Relaxed surfaces of BiTa7O19 (P-6c2)

Miller indices refer to the conventional cell with roughly a = 6.2 Å, c = 20.0 Å. A slab's termination, or an adsorbate's site, needn't be the most stable one. Unless it was free, the lattice is the bulk crystal's, which may come from another functional.

A (10-16) slab (8 Bi, 152 O and 56 Ta atoms), relaxed in r2SCAN with the first 82 atoms held:
216
Lattice="6.2261 0 0 0 38.064 0 0 0 26.1559" pbc="T T F"
O 0.765 1.731 11.01
O 2.348 20.763 11.01
O 4.543 16.89 11.137
O 4.796 35.922 11.137
O 1.53 13.018 11.265
Ta 3.988 13.05 11.309
O 1.583 32.05 11.265
Ta 5.351 32.082 11.309
O 4.614 9.167 11.373
O 4.725 28.199 11.373
Ta 2.238 0.579 11.66
O 4.696 0.605 11.708
O 2.077 4.226 11.742
O 1.046 15.952 11.719
Ta 0.875 19.611 11.66
O 4.643 19.637 11.708
O 1.036 23.258 11.742
O 2.067 34.984 11.719
O 3.113 11.282 11.876
O 0 30.314 11.876
O 5.461 11.891 11.963
O 3.878 30.923 11.963
O 4.725 3.378 12.268
O 0.576 7.643 12.318
Ta 1.115 11.397 12.334
O 4.614 22.41 12.268
O 2.537 26.675 12.318
Ta 1.998 30.429 12.334
Bi 0 5.283 12.434
O 2.348 18.51 12.407
Bi 3.113 24.315 12.434
O 0.765 37.542 12.407
Ta 4.229 17.958 12.684
Ta 5.111 36.99 12.684
O 3.75 13.847 13.024
O 0 18.317 12.991
O 5.589 32.879 13.024
O 3.113 37.349 12.991
Ta 4.236 10.109 13.132
Ta 5.103 29.141 13.132
O 2.537 1.854 13.213
O 0.576 20.886 13.213
Ta 3.113 3.756 13.381
O 2.348 9.561 13.408
O 0 10.102 13.384
O 3.113 16.442 13.377
Ta 0 22.788 13.381
O 0.765 28.593 13.408
O 3.113 29.134 13.384
O 0 35.474 13.377
Ta 1.123 16.671 13.483
Ta 1.99 35.703 13.483
O 4.149 5.432 13.688
O 5.19 24.464 13.688
O 5.461 16.18 13.851
O 3.878 35.212 13.851
O 1.43 12.308 13.978
O 1.683 31.34 13.978
O 4.643 8.435 14.106
Ta 0.875 8.467 14.15
Ta 2.238 27.499 14.15
O 4.696 27.467 14.106
O 1.501 4.585 14.214
O 1.612 23.617 14.214
Ta 3.988 15.029 14.501
O 1.53 15.054 14.549
O 1.583 34.086 14.549
Ta 5.351 34.061 14.501
O 4.159 11.369 14.56
O 4.149 18.675 14.583
O 5.181 30.401 14.56
O 5.19 37.707 14.583
O 0 6.699 14.717
O 3.113 25.731 14.717
O 2.348 7.308 14.804
O 0.765 26.34 14.804
O 1.501 17.828 15.109
O 1.612 36.86 15.109
O 3.689 3.06 15.159
Ta 4.229 6.814 15.175
O 5.65 22.092 15.159
Ta 5.111 25.846 15.175
O 3.01 12.28 6.546
O 0.103 31.312 6.546
O 2.426 18.423 7.208
O 5.886 18.484 7.159
O 0.687 37.455 7.208
O 3.454 37.516 7.159
O 3.532 6.206 7.589
O 5.808 25.238 7.589
Ta 5.193 0.008 7.75
O 6.136 5.734 7.781
Ta 4.146 19.04 7.75
O 3.203 24.766 7.781
O 4.131 14.783 7.884
O 5.209 33.815 7.884
Ta 3.09 13.211 8.005
Ta 0.023 32.243 8.005
O 1.787 4.02 8.16
O 1.326 23.052 8.16
Ta 1.791 5.999 8.293
Ta 1.322 25.031 8.293
Ta 1.019 17.652 8.378
Ta 2.094 36.684 8.378
O 1.363 13.753 8.539
O 1.75 32.785 8.539
O 5.329 1.527 8.765
O 4.01 20.559 8.765
O 6.146 16.124 8.94
O 3.193 35.156 8.94
Ta 4.728 5.441 8.978
O 5.289 9.083 8.956
O 4.216 17.866 9.047
Ta 4.612 24.473 8.978
O 4.05 28.115 8.956
O 5.123 36.898 9.047
O 2.289 16.347 9.089
O 0.824 35.379 9.089
O 1.376 7.693 9.173
O 1.737 26.725 9.173
O 3.804 12.062 9.434
O 5.535 31.094 9.434
O 4.062 3.705 9.458
Ta 4.244 15.923 9.531
O 5.277 22.737 9.458
Ta 5.096 34.955 9.531
Bi 3.451 9.844 9.665
Bi 5.888 28.876 9.665
O 2.578 5.568 9.908
O 0.89 18.64 9.871
O 0.535 24.6 9.908
O 2.223 37.672 9.871
Ta 1.999 3.502 9.994
Ta 1.114 22.534 9.994
O 0.055 4.012 10.119
O 3.058 23.044 10.119
Ta 1.074 14.721 10.248
Ta 2.039 33.753 10.248
O 5.227 6.578 10.331
O 4.112 25.61 10.331
O 3.097 1.907 10.397
Ta 0.074 8.436 10.441
O 3.103 14.58 10.413
O 0.016 20.939 10.397
Ta 3.039 27.468 10.441
O 0.01 33.612 10.413
O 5.418 14.224 10.464
O 3.921 33.256 10.464
Ta 5.115 2.295 10.683
Ta 4.224 21.327 10.683
O 1.078 9.966 10.823
O 2.035 28.998 10.823
O 5.468 13.825 15.291
O 3.871 32.857 15.291
Bi 3.466 0.827 15.425
Bi 5.873 19.859 15.425
O 3.125 13.624 15.525
O 6.214 32.656 15.525
Ta 1.149 13.398 15.685
Ta 1.964 32.43 15.685
O 0.847 9.305 15.93
O 2.266 28.337 15.93
Ta 1.111 5.766 16.091
O 3.717 16.188 16.123
Ta 2.002 24.798 16.091
O 5.623 35.22 16.123
O 3.058 5.471 16.342
O 0.055 24.503 16.342
O 1.045 3.747 16.365
O 5.354 5.318 16.351
Ta 4.304 12.311 16.371
Ta 2.946 18.329 16.398
O 2.068 22.779 16.365
O 3.985 24.35 16.351
Ta 5.036 31.343 16.371
Ta 0.168 37.361 16.398
O 2.325 11.747 16.737
O 0.019 11.94 16.724
O 0.788 30.778 16.737
O 3.094 30.972 16.724
O 4.353 10.34 16.775
O 4.986 29.372 16.775
O 1.263 0.956 16.855
O 4.402 7.752 16.866
O 1.85 19.988 16.855
O 4.937 26.784 16.866
O 4.874 0.305 16.988
O 4.465 19.337 16.988
O 1.355 14.434 17.258
O 1.758 33.466 17.258
Ta 1.114 10.389 17.384
Ta 1.999 29.421 17.384
O 1.067 6.866 17.454
O 2.046 25.898 17.454
Ta 1.051 2.648 17.731
Ta 2.062 21.68 17.731
Ta 4.188 4.532 17.769
Ta 5.151 23.564 17.769
O 4.216 13.366 17.881
O 2.425 17.497 17.933
O 5.123 32.398 17.881
O 0.689 36.529 17.933
Bi 3.071 15.338 18.049
Bi 0.042 34.37 18.049
Ta 4.31 9.131 18.054
Ta 5.03 28.163 18.054
O 2.681 3.301 18.386
O 5.628 3.273 18.393
O 0.432 22.333 18.386
O 3.711 22.305 18.393
O 2.537 9.662 18.518
O 0.576 28.694 18.518
O 5.987 9.813 18.695
O 3.352 28.845 18.695
O 4.207 5.77 18.972
O 5.132 24.802 18.972

A (0001) slab with H added as an adsorbate (4 Bi, 1 H, 76 O and 28 Ta atoms, net moment 1 μB), relaxed in r2SCAN with the first 29 atoms held:
109
Lattice="6.2261 0 0 0 10.784 0 0 0 34.9554" pbc="T T F"
O 5.601 1.589 6.022
O 4.767 5.254 6.084
O 5.488 9.285 6.122
O 2.914 8.966 7.362
Ta 5.466 1.828 7.705
O 0.23 3.722 7.762
Ta 5.09 5.386 7.757
O 0.622 6.291 7.804
Ta 4.994 9.233 7.759
O 3.874 0.287 7.922
O 1.603 1.659 7.883
O 3.933 3.083 7.945
O 4.366 7.267 8.083
O 2.903 5.324 8.237
Ta 2.191 7.283 8.229
Ta 1.968 10.498 8.225
Ta 2.09 3.519 8.306
O 0.813 8.736 8.319
O 6.18 0.066 8.476
O 5.23 4.851 10.043
O 5.609 2.07 10.087
O 1.788 3.579 10.135
O 2.393 7.476 10.084
O 4.628 9.263 10.071
O 2.167 10.372 10.064
Bi 6.053 0.07 10.998
Ta 6.125 3.593 11.145
Ta 3.198 8.978 11.283
Bi 3.211 5.344 11.372
O 1.051 4.83 12.302
O 3.769 7.423 12.313
O 0.538 2.036 12.39
O 4.594 3.808 12.351
O 1.52 9.246 12.357
O 4.148 10.289 12.379
O 3.139 5.39 13.822
O 6.213 10.747 14.008
O 2.361 0.514 14.296
Ta 0.866 1.783 14.273
O 4.643 1.814 14.346
O 2.331 3.178 14.295
Ta 1.123 5.184 14.289
O 5.448 5.788 14.311
O 1.578 7.146 14.271
O 5.491 8.418 14.295
Ta 1.121 9.076 14.263
Ta 4.25 3.749 14.424
Ta 3.98 7.186 14.392
Ta 4.222 10.679 14.4
O 0.009 3.567 14.578
O 3.125 8.989 14.552
O 1.429 5.163 16.204
O 3.772 6.937 16.247
O 1.065 9.387 16.219
O 0.656 1.572 16.251
O 4.174 3.965 16.295
O 4.528 10.578 16.287
O 0.011 3.601 17.982
Ta 1.132 5.26 18.045
O 3.123 8.956 17.967
Ta 1.14 9.117 18.043
Ta 0.867 1.796 18.064
O 1.531 7.191 18.137
Ta 4.003 7.169 18.143
Ta 4.221 10.604 18.148
O 2.338 0.416 18.2
O 4.685 1.772 18.242
O 2.357 3.072 18.192
Ta 4.238 3.7 18.195
O 5.482 5.878 18.172
O 5.457 8.538 18.196
O 3.105 5.373 18.576
O 0.025 10.767 18.668
O 1.054 4.917 20.123
O 3.654 7.391 20.123
O 0.631 2.044 20.167
O 4.613 3.897 20.189
O 1.482 9.182 20.181
O 4.182 10.208 20.22
Bi -0.001 10.721 21.011
Ta 0.126 3.601 21.192
Bi 3.033 5.414 21.268
Ta 3.03 8.896 21.317
O 4.954 8.918 22.314
O 5.509 2.047 22.396
O 1.524 3.816 22.437
O 5.294 4.964 22.451
O 2.61 7.428 22.451
O 2.186 10.187 22.572
Ta 5.25 8.839 24.128
Ta 5.337 1.838 24.211
O 3.95 3.276 24.22
O 3.129 5.401 24.212
Ta 5.12 5.06 24.276
O 6.015 10.669 24.292
O 1.294 1.774 24.389
O 0.876 8.427 24.438
Ta 2.033 10.723 24.494
O 3.709 0.829 24.562
O 0.804 5.636 24.614
O 4.775 7.013 24.635
Ta 1.928 3.801 24.743
O 3.401 9.069 24.697
Ta 2.397 7.188 24.781
O 6.084 3.497 25.074
O 1.739 10.384 26.323
O 2.318 3.753 26.414
O 2.443 7.173 26.501
H 1.9 9.581 26.834

A (0001) slab with H added as an adsorbate (4 Bi, 1 H, 76 O and 28 Ta atoms, net moment 1 μB), relaxed in r2SCAN with the first 29 atoms held:
109
Lattice="6.2261 0 0 0 10.784 0 0 0 34.9554" pbc="T T F"
O 5.601 1.589 6.022
O 4.767 5.254 6.084
O 5.488 9.285 6.122
O 2.914 8.966 7.362
Ta 5.466 1.828 7.705
O 0.23 3.722 7.762
Ta 5.09 5.386 7.757
O 0.622 6.291 7.804
Ta 4.994 9.233 7.759
O 3.874 0.287 7.922
O 1.603 1.659 7.883
O 3.933 3.083 7.945
O 4.366 7.267 8.083
O 2.903 5.324 8.237
Ta 2.191 7.283 8.229
Ta 1.968 10.498 8.225
Ta 2.09 3.519 8.306
O 0.813 8.736 8.319
O 6.18 0.066 8.476
O 5.23 4.851 10.043
O 5.609 2.07 10.087
O 1.788 3.579 10.135
O 2.393 7.476 10.084
O 4.628 9.263 10.071
O 2.167 10.372 10.064
Bi 6.053 0.07 10.998
Ta 6.125 3.593 11.145
Ta 3.198 8.978 11.283
Bi 3.211 5.344 11.372
O 4.593 3.8 12.347
O 1.047 4.829 12.301
O 3.771 7.424 12.311
O 0.543 2.034 12.387
O 1.523 9.245 12.363
O 4.15 10.286 12.384
O 3.139 5.391 13.812
O 6.217 10.743 14.012
O 2.367 0.522 14.294
Ta 0.87 1.782 14.266
O 4.647 1.813 14.343
O 2.331 3.185 14.291
Ta 1.127 5.178 14.289
O 5.444 5.774 14.309
O 1.584 7.142 14.274
O 5.498 8.406 14.299
Ta 1.122 9.07 14.271
Ta 4.255 3.758 14.415
Ta 3.979 7.186 14.395
Ta 4.223 10.686 14.407
O 0.01 3.562 14.588
O 3.129 8.99 14.555
O 0.669 1.567 16.247
O 1.423 5.172 16.206
O 1.073 9.387 16.22
O 4.151 3.967 16.286
O 3.778 6.932 16.254
O 4.522 10.576 16.295
O 0 3.587 17.954
O 3.126 8.971 17.969
Ta 1.132 9.07 18.045
Ta 0.855 1.793 18.055
Ta 1.146 5.211 18.052
O 1.542 7.162 18.135
Ta 4.003 7.18 18.148
O 2.366 0.493 18.217
O 4.693 1.793 18.246
O 2.326 3.148 18.176
Ta 4.239 3.744 18.182
O 5.459 5.818 18.178
O 5.48 8.477 18.193
Ta 4.206 10.647 18.161
O 3.105 5.389 18.641
O 0.03 10.76 18.636
O 1.017 4.89 20.138
O 3.682 7.42 20.147
O 1.483 9.175 20.138
O 0.652 2.074 20.191
O 4.613 3.85 20.194
O 4.18 10.199 20.197
Bi 0.076 10.722 21.024
Ta 0.062 3.617 21.166
Bi 3.076 5.599 21.23
Ta 3.011 9.048 21.373
O 5.219 5.161 22.295
O 5.44 2.062 22.429
O 2.028 10.233 22.443
O 2.665 7.498 22.49
O 4.872 9.23 22.505
O 1.392 3.884 22.574
Ta 5.236 5.447 24.12
O 3.87 0.361 24.223
Ta 5.223 1.827 24.233
O 3.213 5.332 24.2
O 0.795 6.003 24.308
Ta 5.03 9.256 24.341
O 1.166 1.842 24.396
O 3.559 2.802 24.484
Ta 1.894 3.671 24.508
O 4.671 7.265 24.624
O 0.783 8.722 24.626
O 5.83 3.726 24.782
Ta 2.368 7.199 24.765
Ta 1.886 10.633 24.845
O 6.036 0.073 24.914
O 3.187 9.033 24.986
O 1.838 4.155 26.305
O 2.34 6.778 26.448
O 2.077 0.165 26.514
H 1.933 5.05 26.699

A (0001) slab (4 Bi, 76 O and 28 Ta atoms), relaxed in r2SCAN with the first 29 atoms held:
108
Lattice="6.2261 0 0 0 10.784 0 0 0 34.9554" pbc="T T F"
O 5.601 1.589 6.022
O 4.767 5.254 6.084
O 5.488 9.285 6.122
O 2.914 8.966 7.362
Ta 5.466 1.828 7.705
O 0.23 3.722 7.762
Ta 5.09 5.386 7.757
O 0.622 6.291 7.804
Ta 4.994 9.233 7.759
O 3.874 0.287 7.922
O 1.603 1.659 7.883
O 3.933 3.083 7.945
O 4.366 7.267 8.083
O 2.903 5.324 8.237
Ta 2.191 7.283 8.229
Ta 1.968 10.498 8.225
Ta 2.09 3.519 8.306
O 0.813 8.736 8.319
O 6.18 0.066 8.476
O 5.23 4.851 10.043
O 5.609 2.07 10.087
O 1.788 3.579 10.135
O 2.393 7.476 10.084
O 4.628 9.263 10.071
O 2.167 10.372 10.064
Bi 6.053 0.07 10.998
Ta 6.125 3.593 11.145
Ta 3.198 8.978 11.283
Bi 3.211 5.344 11.372
O 1.058 4.827 12.305
O 3.759 7.427 12.309
O 1.514 9.255 12.345
O 0.539 2.041 12.381
O 4.593 3.82 12.351
O 4.149 10.294 12.375
O 3.142 5.389 13.835
O 6.213 10.75 13.984
O 2.374 0.53 14.282
Ta 0.88 1.78 14.267
O 4.636 1.816 14.321
O 2.333 3.189 14.298
Ta 1.123 5.179 14.298
O 5.448 5.78 14.297
O 1.575 7.142 14.264
O 5.491 8.413 14.281
Ta 1.11 9.066 14.252
Ta 4.253 3.758 14.436
Ta 3.977 7.184 14.412
Ta 4.227 10.685 14.396
O 3.121 8.996 14.519
O 0.007 3.561 14.568
O 0.653 1.568 16.224
O 1.418 5.155 16.198
O 3.766 6.961 16.233
O 1.059 9.413 16.181
O 4.171 4.022 16.275
O 4.53 10.547 16.259
O 0.008 3.605 17.937
O 3.12 8.953 17.89
Ta 0.864 1.794 18.045
Ta 1.14 9.152 18.019
Ta 1.113 5.296 18.06
O 1.523 7.21 18.136
O 2.334 0.386 18.161
O 4.689 1.751 18.194
O 2.379 3.019 18.175
Ta 4.223 3.675 18.203
O 5.486 5.923 18.174
Ta 3.993 7.172 18.191
O 5.446 8.582 18.159
Ta 4.237 10.571 18.159
O 3.1 5.359 18.472
O 0.029 10.782 18.623
O 0.645 2.036 20.147
O 4.627 3.865 20.111
O 1.036 4.903 20.08
O 3.654 7.435 20.076
O 1.48 9.212 20.108
O 4.171 10.22 20.153
Bi 0.099 10.735 21.085
Ta 0.084 3.587 21.171
Ta 3.012 8.987 21.314
Bi 2.941 5.462 21.459
O 4.905 8.972 22.321
O 5.505 2.088 22.373
O 1.514 3.871 22.384
O 5.278 4.982 22.392
O 2.498 7.464 22.369
O 2.118 10.245 22.415
O 3.066 5.46 23.979
O 3.928 3.346 24.14
Ta 5.307 1.894 24.228
Ta 5.081 5.107 24.231
Ta 5.206 8.912 24.151
O 6.016 10.719 24.222
O 1.253 1.878 24.374
O 0.76 5.679 24.532
O 0.82 8.473 24.504
O 4.713 7.052 24.576
O 3.736 0.902 24.656
Ta 1.88 3.844 24.698
O 3.343 9.114 24.692
Ta 1.982 10.782 24.698
Ta 2.356 7.222 24.751
O 6.027 3.575 25.096
O 2.374 3.896 26.336
O 2.481 6.983 26.435
O 1.653 10.64 26.369
